Relaxed surfaces of Mg2Rh3In (Cmmm)

Miller indices refer to the conventional cell with roughly a = 4.5 Å, b = 13.3 Å, c = 3.2 Å. A slab's termination, or an adsorbate's site, needn't be the most stable one. Unless it was free, the lattice is the bulk crystal's, which may come from another functional.

A (010) slab with O added as an adsorbate (8 In, 16 Mg, 1 O and 24 Rh atoms), relaxed in RPBE with the first 24 atoms held:
49
Lattice="6.4143 4.4997 0 -6.4143 4.4997 0 0 0 25.5696" pbc="T T F"
In -3.207 2.25 5.843
In 0 2.25 5.843
In 3.207 2.25 5.843
In 0 6.75 5.843
Rh -4.811 4.5 6.019
Rh -1.604 4.5 6.019
Rh 1.604 4.5 6.019
Rh 4.811 4.5 6.019
Mg 0 0 8.205
Rh -1.604 2.25 8.189
Rh 1.604 2.25 8.189
Mg -3.207 4.5 8.205
Mg 0 4.5 8.205
Mg 3.207 4.5 8.205
Rh -1.604 6.75 8.189
Rh 1.604 6.75 8.189
Mg -3.207 2.25 10.401
Mg 0 2.25 10.401
Mg 3.207 2.25 10.401
Rh -4.811 4.5 10.402
Rh -1.604 4.5 10.402
Rh 1.604 4.5 10.402
Rh 4.811 4.5 10.402
Mg 0 6.75 10.401
Rh 1.599 2.248 12.646
Rh 1.608 6.747 12.646
Rh -1.604 6.76 12.634
Rh -1.604 2.249 12.659
In -6.407 4.5 12.674
In -3.204 4.498 12.686
In -0.003 4.498 12.686
In 3.2 4.5 12.674
Mg -3.196 2.248 14.905
Mg -0.011 2.248 14.905
Mg 3.202 2.257 14.856
Rh 4.811 4.499 14.929
Mg 0.005 6.757 14.856
Rh -4.821 4.494 14.979
Rh -1.604 4.506 14.984
Rh 1.614 4.494 14.979
Rh -1.604 6.551 16.943
Rh 1.678 2.149 16.977
Rh 1.529 6.649 16.977
Rh -1.604 2.184 17.064
Mg -3.222 4.372 17.198
Mg 0.015 4.372 17.198
Mg 3.214 4.384 17.311
Mg -0.007 8.884 17.311
O 4.811 5.091 18.256

A (010) slab with O added as an adsorbate (8 In, 16 Mg, 1 O and 24 Rh atoms), relaxed in RPBE with the first 24 atoms held:
49
Lattice="6.4143 4.4997 0 -6.4143 4.4997 0 0 0 25.5696" pbc="T T F"
In -3.207 2.25 5.843
In 0 2.25 5.843
In 3.207 2.25 5.843
In 0 6.75 5.843
Rh -4.811 4.5 6.019
Rh -1.604 4.5 6.019
Rh 1.604 4.5 6.019
Rh 4.811 4.5 6.019
Mg 0 0 8.205
Rh -1.604 2.25 8.189
Rh 1.604 2.25 8.189
Mg -3.207 4.5 8.205
Mg 0 4.5 8.205
Mg 3.207 4.5 8.205
Rh -1.604 6.75 8.189
Rh 1.604 6.75 8.189
Mg -3.207 2.25 10.401
Mg 0 2.25 10.401
Mg 3.207 2.25 10.401
Rh -4.811 4.5 10.402
Rh -1.604 4.5 10.402
Rh 1.604 4.5 10.402
Rh 4.811 4.5 10.402
Mg 0 6.75 10.401
Rh -1.606 2.262 12.636
Rh 1.606 6.761 12.636
In -0.001 0.011 12.678
Rh 1.613 2.26 12.653
In -3.207 4.508 12.682
In 0.001 4.51 12.678
In 3.207 4.511 12.68
Rh -1.613 6.759 12.653
Mg -3.207 2.272 14.867
Mg -0.006 2.276 14.852
Mg 3.207 2.252 14.929
Mg 0.006 6.775 14.852
Rh -4.808 4.504 14.97
Rh -1.606 4.504 14.97
Rh 1.604 4.544 14.971
Rh 4.81 4.544 14.971
Rh 1.469 2.238 17.003
Rh -1.469 6.737 17.003
Rh -1.659 2.221 17.085
Rh 1.659 6.721 17.085
Mg 3.207 4.334 17.196
Mg 0.011 4.487 17.188
Mg -0.011 8.986 17.188
Mg -3.207 4.66 17.272
O -3.207 2.837 18.166

A (010) slab with O added as an adsorbate (8 In, 16 Mg, 1 O and 24 Rh atoms), relaxed in RPBE with the first 24 atoms held:
49
Lattice="6.4143 4.4997 0 -6.4143 4.4997 0 0 0 25.5696" pbc="T T F"
In -3.207 2.25 5.843
In 0 2.25 5.843
In 3.207 2.25 5.843
In 0 6.75 5.843
Rh -4.811 4.5 6.019
Rh -1.604 4.5 6.019
Rh 1.604 4.5 6.019
Rh 4.811 4.5 6.019
Mg 0 0 8.205
Rh -1.604 2.25 8.189
Rh 1.604 2.25 8.189
Mg -3.207 4.5 8.205
Mg 0 4.5 8.205
Mg 3.207 4.5 8.205
Rh -1.604 6.75 8.189
Rh 1.604 6.75 8.189
Mg -3.207 2.25 10.401
Mg 0 2.25 10.401
Mg 3.207 2.25 10.401
Rh -4.811 4.5 10.402
Rh -1.604 4.5 10.402
Rh 1.604 4.5 10.402
Rh 4.811 4.5 10.402
Mg 0 6.75 10.401
Rh -1.604 2.25 12.652
Rh 1.604 2.246 12.653
In -3.203 4.5 12.676
In 0.003 4.5 12.676
In 3.204 4.5 12.676
In 6.41 4.5 12.676
Rh -1.604 6.75 12.652
Rh 1.604 6.753 12.653
Mg 0.01 2.248 14.892
Mg 3.197 2.248 14.892
Rh -4.811 4.5 14.926
Mg 0.01 6.752 14.892
Mg 3.197 6.752 14.892
Rh -1.594 4.5 14.957
Rh 1.604 4.5 14.98
Rh 4.801 4.5 14.957
Rh 1.604 2.081 17.022
Rh -1.604 2.25 16.981
Rh -1.604 6.75 16.981
Rh 1.604 6.918 17.022
Mg 0.062 4.5 17.153
Mg 3.146 4.5 17.153
Mg -3.013 4.5 17.323
Mg 6.22 4.5 17.323
O -4.811 4.5 18.033

A (131) slab (4 In, 8 Mg and 12 Rh atoms), relaxed in RPBE:
24
Lattice="5.5257 0 0 0.0294 7.8028 0 0 0 21.1333" pbc="T T F"
In 5.484 3.88 7.002
Mg 1.835 1.26 7.12
Mg 3.632 6.463 7.14
Rh 4.621 1.246 7.311
Rh 2.706 3.883 7.307
Rh 0.861 6.471 7.34
Rh 0.878 2.565 9.383
Rh 4.569 5.169 9.393
Rh 2.73 7.748 9.383
In 3.645 2.563 9.479
Mg 1.798 5.172 9.503
Mg 5.492 7.744 9.5
Mg 5.471 3.864 11.633
Mg 3.639 6.435 11.63
In 1.763 1.242 11.654
Rh 0.868 6.439 11.74
Rh 4.53 1.24 11.75
Rh 2.707 3.86 11.75
Rh 0.787 2.558 13.822
Rh 4.576 5.136 13.793
Rh 2.732 7.724 13.826
Mg 3.573 2.545 14.013
Mg 1.805 5.145 13.993
In 5.479 7.727 14.131

A (131) slab with O added as an adsorbate (8 In, 16 Mg, 1 O and 24 Rh atoms), relaxed in RPBE with the first 24 atoms held:
49
Lattice="-5.4963 7.8028 0 -5.555 -7.8028 0 0 0 21.1333" pbc="T T F"
In -5.597 -3.922 5.752
In -5.568 3.88 5.752
Mg -7.449 -1.34 5.89
Mg -1.923 -1.34 5.89
Mg -9.216 1.26 5.87
Mg -3.691 1.26 5.87
Rh -2.849 -3.92 6.057
Rh -4.694 -1.332 6.09
Rh -6.43 1.246 6.061
Rh -0.905 1.246 6.061
Rh -2.82 3.883 6.057
Rh -4.664 6.471 6.09
Rh -4.677 -5.238 8.133
Rh -6.511 -2.634 8.143
Rh -8.351 -0.055 8.133
Rh -2.825 -0.055 8.133
Rh -4.648 2.565 8.133
Rh -6.482 5.169 8.143
In -7.406 2.563 8.229
In -1.88 2.563 8.229
Mg -3.757 -2.63 8.253
Mg -5.589 -0.059 8.25
Mg -0.063 -0.059 8.25
Mg -3.727 5.172 8.253
Mg -5.597 -3.944 10.406
Mg -7.431 -1.352 10.351
Mg -1.92 -1.36 10.367
In -9.286 1.248 10.407
In -3.76 1.238 10.389
Mg -5.572 3.861 10.373
Rh -2.84 -3.935 10.486
Rh -4.668 -1.379 10.517
Rh -6.525 1.269 10.528
Rh -0.983 1.253 10.507
Rh -2.801 3.868 10.499
Rh -4.655 6.439 10.489
Rh -6.523 -2.579 12.518
Rh -6.371 5.222 12.491
Rh -4.694 -5.238 12.617
Rh -8.28 -0.094 12.555
Rh -2.773 -0.042 12.559
Rh -4.663 2.595 12.552
Mg -1.878 2.582 12.745
Mg -3.691 5.163 12.752
Mg -3.692 -2.603 12.885
In -5.532 -0.02 12.887
In -0.026 -0.024 12.868
Mg -7.383 2.602 12.911
O -3.385 -4.303 13.836

A (131) slab with O added as an adsorbate (8 In, 16 Mg, 1 O and 24 Rh atoms), relaxed in RPBE with the first 24 atoms held:
49
Lattice="-5.4963 7.8028 0 -5.555 -7.8028 0 0 0 21.1333" pbc="T T F"
In -5.597 -3.922 5.752
In -5.568 3.88 5.752
Mg -7.449 -1.34 5.89
Mg -1.923 -1.34 5.89
Mg -9.216 1.26 5.87
Mg -3.691 1.26 5.87
Rh -2.849 -3.92 6.057
Rh -4.694 -1.332 6.09
Rh -6.43 1.246 6.061
Rh -0.905 1.246 6.061
Rh -2.82 3.883 6.057
Rh -4.664 6.471 6.09
Rh -4.677 -5.238 8.133
Rh -6.511 -2.634 8.143
Rh -8.351 -0.055 8.133
Rh -2.825 -0.055 8.133
Rh -4.648 2.565 8.133
Rh -6.482 5.169 8.143
In -7.406 2.563 8.229
In -1.88 2.563 8.229
Mg -3.757 -2.63 8.253
Mg -5.589 -0.059 8.25
Mg -0.063 -0.059 8.25
Mg -3.727 5.172 8.253
Mg -5.613 -3.932 10.382
Mg -7.452 -1.371 10.367
Mg -1.912 -1.37 10.377
In -9.296 1.235 10.4
In -3.763 1.241 10.409
Mg -5.583 3.862 10.353
Rh -2.86 -3.967 10.511
Rh -4.718 -1.367 10.511
Rh -6.525 1.232 10.488
Rh -0.991 1.261 10.53
Rh -2.812 3.851 10.518
Rh -4.656 6.436 10.474
Rh -6.426 5.098 12.534
Rh -4.759 -5.199 12.648
Rh -6.461 -2.65 12.643
Rh -8.307 -0.066 12.562
Rh -2.8 -0.081 12.565
Rh -4.773 2.609 12.552
Mg -3.651 -2.609 12.73
Mg -3.698 5.175 12.72
Mg -7.481 2.543 12.777
In -5.558 -0.032 12.901
Mg -2.052 2.487 12.858
In -5.557 7.696 12.863
O -6.14 -4.267 13.757

A (131) slab with CO added as an adsorbate (1 C, 8 In, 16 Mg, 1 O and 24 Rh atoms), relaxed in RPBE with the first 24 atoms held:
50
Lattice="-5.4963 7.8028 0 -5.555 -7.8028 0 0 0 21.1333" pbc="T T F"
In -5.597 -3.922 5.752
In -5.568 3.88 5.752
Mg -7.449 -1.34 5.89
Mg -1.923 -1.34 5.89
Mg -9.216 1.26 5.87
Mg -3.691 1.26 5.87
Rh -2.849 -3.92 6.057
Rh -4.694 -1.332 6.09
Rh -6.43 1.246 6.061
Rh -0.905 1.246 6.061
Rh -2.82 3.883 6.057
Rh -4.664 6.471 6.09
Rh -4.677 -5.238 8.133
Rh -6.511 -2.634 8.143
Rh -8.351 -0.055 8.133
Rh -2.825 -0.055 8.133
Rh -4.648 2.565 8.133
Rh -6.482 5.169 8.143
In -7.406 2.563 8.229
In -1.88 2.563 8.229
Mg -3.757 -2.63 8.253
Mg -5.589 -0.059 8.25
Mg -0.063 -0.059 8.25
Mg -3.727 5.172 8.253
Mg -5.607 -3.941 10.373
Mg -7.44 -1.365 10.374
Mg -1.916 -1.366 10.37
In -9.281 1.241 10.401
In -3.764 1.247 10.415
Mg -5.582 3.871 10.403
Rh -2.843 -3.947 10.505
Rh -4.684 -1.363 10.48
Rh -1 1.241 10.502
Rh -6.495 1.261 10.521
Rh -2.821 3.85 10.497
Rh -4.656 6.437 10.484
Rh -6.519 -2.691 12.53
Rh -6.534 5.165 12.547
Rh -4.781 -5.245 12.563
Rh -8.367 -0.102 12.568
Rh -2.828 -0.118 12.573
Mg -3.778 -2.676 12.745
Mg -3.752 5.12 12.73
Mg -7.482 2.536 12.777
Rh -4.745 2.529 12.786
Mg -1.97 2.522 12.767
In -5.621 -0.119 12.871
In -0.078 -0.074 12.879
C -4.62 2.844 14.607
O -4.573 2.998 15.766

A (131) slab with CO added as an adsorbate (1 C, 8 In, 16 Mg, 1 O and 24 Rh atoms), relaxed in RPBE with the first 24 atoms held:
50
Lattice="-5.4963 7.8028 0 -5.555 -7.8028 0 0 0 21.1333" pbc="T T F"
In -5.597 -3.922 5.752
In -5.568 3.88 5.752
Mg -7.449 -1.34 5.89
Mg -1.923 -1.34 5.89
Mg -9.216 1.26 5.87
Mg -3.691 1.26 5.87
Rh -2.849 -3.92 6.057
Rh -4.694 -1.332 6.09
Rh -6.43 1.246 6.061
Rh -0.905 1.246 6.061
Rh -2.82 3.883 6.057
Rh -4.664 6.471 6.09
Rh -4.677 -5.238 8.133
Rh -6.511 -2.634 8.143
Rh -8.351 -0.055 8.133
Rh -2.825 -0.055 8.133
Rh -4.648 2.565 8.133
Rh -6.482 5.169 8.143
In -7.406 2.563 8.229
In -1.88 2.563 8.229
Mg -3.757 -2.63 8.253
Mg -5.589 -0.059 8.25
Mg -0.063 -0.059 8.25
Mg -3.727 5.172 8.253
Mg -5.62 -3.931 10.405
Mg -7.437 -1.369 10.375
Mg -1.907 -1.373 10.378
In -9.296 1.245 10.405
In -3.769 1.245 10.399
Mg -5.586 3.863 10.362
Rh -2.852 -3.953 10.501
Rh -4.68 -1.362 10.5
Rh -6.526 1.236 10.496
Rh -0.993 1.238 10.505
Rh -2.832 3.863 10.499
Rh -4.651 6.436 10.487
Rh -6.438 5.107 12.536
Rh -8.343 -0.085 12.571
Rh -2.821 -0.076 12.564
Rh -4.772 2.583 12.555
Rh -4.827 -5.166 12.69
Rh -6.451 -2.735 12.705
Mg -3.678 -2.627 12.73
Mg -2.021 2.512 12.742
Mg -7.498 2.535 12.772
Mg -3.702 5.15 12.753
In -5.598 -0.062 12.881
In -0.073 -0.091 12.881
C -5.622 -3.969 14.072
O -5.659 -3.926 15.27
